Relaxed structures from a DFT study of Al(hfac) adsorbed on Cu(111)

They can include metastable forms and reference structures, such as a clean host or a free molecule. Learned potentials proposed many of the starting structures, and made any amorphous part.

A slab (AlC5Cu100F6HO2), relaxed in rev-vdW-DF2 with the first 50 atoms held:
115
Lattice="12.7551 0 0 -6.3776 11.0463 0 0 0 25" pbc="T T F"
Cu 1.275 0.736 6
Cu 3.826 0.736 6
Cu 6.378 0.736 6
Cu 8.929 0.736 6
Cu 11.48 0.736 6
Cu 0 2.946 6
Cu 2.551 2.946 6
Cu 5.102 2.946 6
Cu 7.653 2.946 6
Cu 10.204 2.946 6
Cu -1.276 5.155 6
Cu 1.275 5.155 6
Cu 3.826 5.155 6
Cu 6.378 5.155 6
Cu 8.929 5.155 6
Cu -2.551 7.364 6
Cu 0 7.364 6
Cu 2.551 7.364 6
Cu 5.102 7.364 6
Cu 7.653 7.364 6
Cu -3.827 9.573 6
Cu -1.276 9.573 6
Cu 1.275 9.573 6
Cu 3.826 9.573 6
Cu 6.378 9.573 6
Cu 0 0 8.083
Cu 2.551 0 8.083
Cu 5.102 0 8.083
Cu 7.653 0 8.083
Cu 10.204 0 8.083
Cu -1.276 2.209 8.083
Cu 1.276 2.209 8.083
Cu 3.826 2.209 8.083
Cu 6.378 2.209 8.083
Cu 8.929 2.209 8.083
Cu -2.551 4.418 8.083
Cu 0 4.418 8.083
Cu 2.551 4.418 8.083
Cu 5.102 4.418 8.083
Cu 7.653 4.418 8.083
Cu -3.827 6.628 8.083
Cu -1.276 6.628 8.083
Cu 1.275 6.628 8.083
Cu 3.826 6.628 8.083
Cu 6.378 6.628 8.083
Cu -5.102 8.837 8.083
Cu -2.551 8.837 8.083
Cu 0 8.837 8.083
Cu 2.551 8.837 8.083
Cu 5.102 8.837 8.083
Cu 2.549 1.477 10.149
Cu 1.266 3.69 10.141
Cu 3.824 3.682 10.107
Cu 6.375 3.688 10.146
Cu -0.005 1.478 10.154
Cu 5.096 1.477 10.15
Cu 7.648 1.477 10.155
Cu 10.199 1.476 10.154
Cu -1.283 3.687 10.155
Cu 8.924 3.686 10.155
Cu -2.556 5.896 10.154
Cu -0.004 5.895 10.159
Cu 2.545 5.887 10.156
Cu 5.095 5.886 10.159
Cu 7.648 5.893 10.156
Cu -3.83 8.104 10.153
Cu -1.28 8.105 10.154
Cu 1.27 8.103 10.155
Cu 3.821 8.1 10.153
Cu 6.372 8.101 10.151
Cu -5.106 10.313 10.152
Cu -2.555 10.317 10.158
Cu -0.004 10.313 10.155
Cu 2.546 10.312 10.154
Cu 5.097 10.312 10.152
Cu 1.262 0.743 12.216
Cu 6.373 0.741 12.225
Cu 8.921 0.74 12.22
Cu 11.468 0.74 12.215
Cu 3.818 0.755 12.231
Cu -0.018 2.953 12.22
Cu 2.51 2.96 12.188
Cu 5.123 2.951 12.205
Cu 7.652 2.95 12.225
Cu 10.195 2.951 12.218
Cu 3.81 5.149 12.217
Cu -1.287 5.162 12.222
Cu 1.26 5.16 12.241
Cu 6.371 5.157 12.234
Cu 8.92 5.162 12.217
Cu -2.561 7.372 12.218
Cu -0.01 7.371 12.221
Cu 2.54 7.367 12.217
Cu 5.091 7.366 12.214
Cu 7.644 7.371 12.214
Cu -3.835 9.583 12.215
Cu -1.285 9.583 12.217
Cu 1.267 9.578 12.218
Cu 3.818 9.576 12.215
Cu 6.367 9.577 12.212
Al 3.833 3.441 14.168
O 3.511 2.101 15.361
O 3.917 4.744 15.437
C 3.203 2.24 16.614
F 1.766 0.364 16.683
C 3.562 4.631 16.681
F 2.766 6.851 16.851
F 3.862 0.048 17.214
C 2.836 0.923 17.293
C 3.189 3.446 17.312
C 3.591 5.957 17.438
F 4.839 6.477 17.429
H 2.907 3.46 18.36
F 2.531 1.096 18.598
F 3.206 5.812 18.725

A slab (AlC5Cu100F6HO2), relaxed in rev-vdW-DF2 with the first 50 atoms held:
115
Lattice="12.7551 0 0 -6.3776 11.0463 0 0 0 25" pbc="T T F"
Cu 1.275 0.736 6
Cu 3.826 0.736 6
Cu 6.378 0.736 6
Cu 8.929 0.736 6
Cu 11.48 0.736 6
Cu 0 2.946 6
Cu 2.551 2.946 6
Cu 5.102 2.946 6
Cu 7.653 2.946 6
Cu 10.204 2.946 6
Cu -1.276 5.155 6
Cu 1.275 5.155 6
Cu 3.826 5.155 6
Cu 6.378 5.155 6
Cu 8.929 5.155 6
Cu -2.551 7.364 6
Cu 0 7.364 6
Cu 2.551 7.364 6
Cu 5.102 7.364 6
Cu 7.653 7.364 6
Cu -3.827 9.573 6
Cu -1.276 9.573 6
Cu 1.275 9.573 6
Cu 3.826 9.573 6
Cu 6.378 9.573 6
Cu 0 0 8.083
Cu 2.551 0 8.083
Cu 5.102 0 8.083
Cu 7.653 0 8.083
Cu 10.204 0 8.083
Cu -1.276 2.209 8.083
Cu 1.276 2.209 8.083
Cu 3.826 2.209 8.083
Cu 6.378 2.209 8.083
Cu 8.929 2.209 8.083
Cu -2.551 4.418 8.083
Cu 0 4.418 8.083
Cu 2.551 4.418 8.083
Cu 5.102 4.418 8.083
Cu 7.653 4.418 8.083
Cu -3.827 6.628 8.083
Cu -1.276 6.628 8.083
Cu 1.275 6.628 8.083
Cu 3.826 6.628 8.083
Cu 6.378 6.628 8.083
Cu -5.102 8.837 8.083
Cu -2.551 8.837 8.083
Cu 0 8.837 8.083
Cu 2.551 8.837 8.083
Cu 5.102 8.837 8.083
Cu 7.651 1.473 10.147
Cu -1.277 8.104 10.149
Cu -0.008 10.313 10.107
Cu -0.003 1.475 10.155
Cu 2.55 1.473 10.161
Cu 5.098 1.471 10.152
Cu 10.199 1.473 10.158
Cu -1.277 3.683 10.152
Cu 1.273 3.684 10.155
Cu 3.822 3.685 10.156
Cu 6.374 3.682 10.154
Cu 8.925 3.683 10.152
Cu -2.553 5.895 10.152
Cu -0.003 5.896 10.158
Cu 2.546 5.895 10.154
Cu 5.097 5.894 10.154
Cu 7.649 5.894 10.151
Cu -3.829 8.104 10.155
Cu 1.266 8.105 10.155
Cu 3.82 8.104 10.155
Cu 6.373 8.104 10.154
Cu -5.107 10.312 10.156
Cu -2.552 10.314 10.152
Cu 2.544 10.316 10.153
Cu 5.097 10.312 10.154
Cu 1.269 0.74 12.222
Cu 3.824 0.737 12.238
Cu 8.918 0.741 12.239
Cu 11.471 0.741 12.218
Cu 6.382 0.76 12.206
Cu 2.544 2.949 12.222
Cu -0.007 2.95 12.218
Cu 5.093 2.953 12.22
Cu 7.646 2.955 12.219
Cu 10.197 2.951 12.214
Cu -1.284 5.159 12.214
Cu 1.267 5.161 12.218
Cu 3.817 5.161 12.219
Cu 6.368 5.162 12.214
Cu 8.919 5.16 12.21
Cu -2.564 7.365 12.22
Cu -0.01 7.372 12.237
Cu 2.541 7.37 12.22
Cu 5.091 7.37 12.22
Cu 7.642 7.368 12.214
Cu -3.838 9.577 12.221
Cu -1.299 9.559 12.215
Cu 1.264 9.584 12.202
Cu 3.817 9.58 12.221
Cu 6.367 9.579 12.219
Al -0.151 10.381 14.175
O 5.2 0.15 15.443
O 0.984 9.627 15.386
C 5.417 0.183 16.722
C 1.002 9.818 16.669
F 3.339 9.544 16.897
F 4.39 2.288 17.045
F 2.088 7.769 17.14
F 3.147 0.51 17.3
C 2.153 9.099 17.369
C 0.088 10.591 17.381
C 4.388 1.011 17.487
H 0.187 10.686 18.458
F 2.132 9.297 18.705
F 4.639 1.026 18.814

A slab (AlC5Cu100F6HO2), relaxed in rev-vdW-DF2 with the first 50 atoms held:
115
Lattice="12.7551 0 0 -6.3776 11.0463 0 0 0 25" pbc="T T F"
Cu 1.275 0.736 6
Cu 3.826 0.736 6
Cu 6.378 0.736 6
Cu 8.929 0.736 6
Cu 11.48 0.736 6
Cu 0 2.946 6
Cu 2.551 2.946 6
Cu 5.102 2.946 6
Cu 7.653 2.946 6
Cu 10.204 2.946 6
Cu -1.276 5.155 6
Cu 1.275 5.155 6
Cu 3.826 5.155 6
Cu 6.378 5.155 6
Cu 8.929 5.155 6
Cu -2.551 7.364 6
Cu 0 7.364 6
Cu 2.551 7.364 6
Cu 5.102 7.364 6
Cu 7.653 7.364 6
Cu -3.827 9.573 6
Cu -1.276 9.573 6
Cu 1.275 9.573 6
Cu 3.826 9.573 6
Cu 6.378 9.573 6
Cu 0 0 8.083
Cu 2.551 0 8.083
Cu 5.102 0 8.083
Cu 7.653 0 8.083
Cu 10.204 0 8.083
Cu -1.276 2.209 8.083
Cu 1.276 2.209 8.083
Cu 3.826 2.209 8.083
Cu 6.378 2.209 8.083
Cu 8.929 2.209 8.083
Cu -2.551 4.418 8.083
Cu 0 4.418 8.083
Cu 2.551 4.418 8.083
Cu 5.102 4.418 8.083
Cu 7.653 4.418 8.083
Cu -3.827 6.628 8.083
Cu -1.276 6.628 8.083
Cu 1.275 6.628 8.083
Cu 3.826 6.628 8.083
Cu 6.378 6.628 8.083
Cu -5.102 8.837 8.083
Cu -2.551 8.837 8.083
Cu 0 8.837 8.083
Cu 2.551 8.837 8.083
Cu 5.102 8.837 8.083
Cu -1.28 3.682 10.149
Cu 1.276 3.685 10.148
Cu 5.095 5.894 10.148
Cu 7.65 5.894 10.149
Cu -3.828 8.106 10.148
Cu 1.293 8.07 10.149
Cu -5.11 10.315 10.147
Cu -0.033 10.337 10.096
Cu 2.568 10.32 10.118
Cu -0.007 1.474 10.151
Cu 2.546 1.477 10.15
Cu 5.104 1.476 10.168
Cu 7.65 1.472 10.151
Cu 10.193 1.476 10.159
Cu 3.822 3.687 10.155
Cu 6.374 3.681 10.151
Cu 8.923 3.68 10.159
Cu -2.555 5.893 10.15
Cu -0.001 5.89 10.156
Cu 2.549 5.908 10.181
Cu -1.272 8.105 10.154
Cu 3.801 8.105 10.204
Cu 6.368 8.104 10.153
Cu -2.567 10.318 10.15
Cu 5.087 10.308 10.171
Cu 1.208 9.593 12.024
Cu 1.269 0.745 12.214
Cu 3.819 0.745 12.22
Cu 11.477 0.757 12.226
Cu 2.544 2.946 12.215
Cu 5.099 2.946 12.223
Cu -0.006 2.951 12.212
Cu 7.644 2.961 12.225
Cu 10.201 2.962 12.219
Cu 1.261 5.146 12.21
Cu 3.821 5.147 12.212
Cu -1.283 5.162 12.213
Cu 6.381 5.151 12.203
Cu 8.925 5.165 12.215
Cu -2.559 7.37 12.21
Cu -0.01 7.367 12.217
Cu 5.12 7.354 12.197
Cu 7.658 7.371 12.205
Cu -3.838 9.582 12.212
Cu -1.3 9.587 12.198
Cu 6.383 9.586 12.208
Cu 6.383 0.738 12.267
Cu 8.918 0.78 12.257
Cu 3.831 9.6 12.261
Cu 2.553 7.357 12.447
Al 1.964 10.486 14.156
C 2.757 7.89 14.537
O 3.195 9.207 14.489
F 5.059 7.231 14.796
C 1.409 7.643 15.043
F 3.521 5.713 15.192
H 1.131 6.604 15.222
C 3.795 7.04 15.268
F -1.838 8.8 15.291
O 0.692 9.939 15.277
C 0.526 8.622 15.414
C -0.818 8.271 16.023
F -1.022 6.935 16.091
F 3.835 7.363 16.585
F -0.93 8.772 17.274

A slab (AlC5Cu100F6HO2), relaxed in rev-vdW-DF2 with the first 50 atoms held:
115
Lattice="12.7551 0 0 -6.3776 11.0463 0 0 0 25" pbc="T T F"
Cu 1.275 0.736 6
Cu 3.826 0.736 6
Cu 6.378 0.736 6
Cu 8.929 0.736 6
Cu 11.48 0.736 6
Cu 0 2.946 6
Cu 2.551 2.946 6
Cu 5.102 2.946 6
Cu 7.653 2.946 6
Cu 10.204 2.946 6
Cu -1.276 5.155 6
Cu 1.275 5.155 6
Cu 3.826 5.155 6
Cu 6.378 5.155 6
Cu 8.929 5.155 6
Cu -2.551 7.364 6
Cu 0 7.364 6
Cu 2.551 7.364 6
Cu 5.102 7.364 6
Cu 7.653 7.364 6
Cu -3.827 9.573 6
Cu -1.276 9.573 6
Cu 1.275 9.573 6
Cu 3.826 9.573 6
Cu 6.378 9.573 6
Cu 0 0 8.083
Cu 2.551 0 8.083
Cu 5.102 0 8.083
Cu 7.653 0 8.083
Cu 10.204 0 8.083
Cu -1.276 2.209 8.083
Cu 1.276 2.209 8.083
Cu 3.826 2.209 8.083
Cu 6.378 2.209 8.083
Cu 8.929 2.209 8.083
Cu -2.551 4.418 8.083
Cu 0 4.418 8.083
Cu 2.551 4.418 8.083
Cu 5.102 4.418 8.083
Cu 7.653 4.418 8.083
Cu -3.827 6.628 8.083
Cu -1.276 6.628 8.083
Cu 1.275 6.628 8.083
Cu 3.826 6.628 8.083
Cu 6.378 6.628 8.083
Cu -5.102 8.837 8.083
Cu -2.551 8.837 8.083
Cu 0 8.837 8.083
Cu 2.551 8.837 8.083
Cu 5.102 8.837 8.083
Cu -1.282 3.684 10.13
Cu 1.274 3.683 10.13
Cu -2.558 5.895 10.146
Cu -0.005 5.892 10.13
Cu 2.546 5.893 10.149
Cu -0.004 1.48 10.155
Cu 2.547 1.478 10.159
Cu 5.097 1.476 10.155
Cu 7.648 1.476 10.153
Cu 10.199 1.479 10.158
Cu 3.821 3.685 10.158
Cu 6.372 3.685 10.155
Cu 8.924 3.687 10.158
Cu 5.097 5.894 10.153
Cu 7.647 5.895 10.155
Cu -3.832 8.105 10.155
Cu -1.281 8.098 10.16
Cu 1.268 8.098 10.16
Cu 3.823 8.103 10.152
Cu 6.374 8.104 10.153
Cu -5.106 10.314 10.153
Cu -2.555 10.313 10.155
Cu -0.005 10.311 10.153
Cu 2.546 10.312 10.152
Cu 5.098 10.313 10.152
Cu 1.266 0.744 12.217
Cu 3.817 0.742 12.221
Cu 6.368 0.74 12.216
Cu 8.918 0.742 12.214
Cu 11.472 0.745 12.215
Cu 5.093 2.949 12.222
Cu 7.642 2.949 12.217
Cu -0.008 2.963 12.206
Cu 2.541 2.954 12.238
Cu 10.194 2.956 12.231
Cu -1.318 5.162 12.201
Cu 1.291 5.154 12.205
Cu 3.823 5.161 12.223
Cu 6.367 5.16 12.217
Cu 8.91 5.163 12.226
Cu -2.568 7.37 12.224
Cu -0.013 7.356 12.23
Cu 2.545 7.368 12.218
Cu 5.094 7.372 12.216
Cu 7.641 7.372 12.221
Cu -3.837 9.581 12.218
Cu -1.284 9.576 12.217
Cu 1.264 9.575 12.215
Cu 3.817 9.581 12.212
Cu 6.367 9.581 12.216
Al -0.03 4.646 14.172
O -0.133 3.309 15.403
O 0.054 5.976 15.415
C -0.137 3.431 16.696
C 0.027 5.844 16.706
F 0.819 1.307 17.106
F 11.394 1.442 17.07
F 1.255 7.817 17.143
F -0.923 7.974 17.096
C -0.233 2.094 17.427
C -0.063 4.635 17.393
C 0.107 7.174 17.45
H -0.077 4.631 18.478
F -0.245 2.252 18.768
F 0.066 7.006 18.79
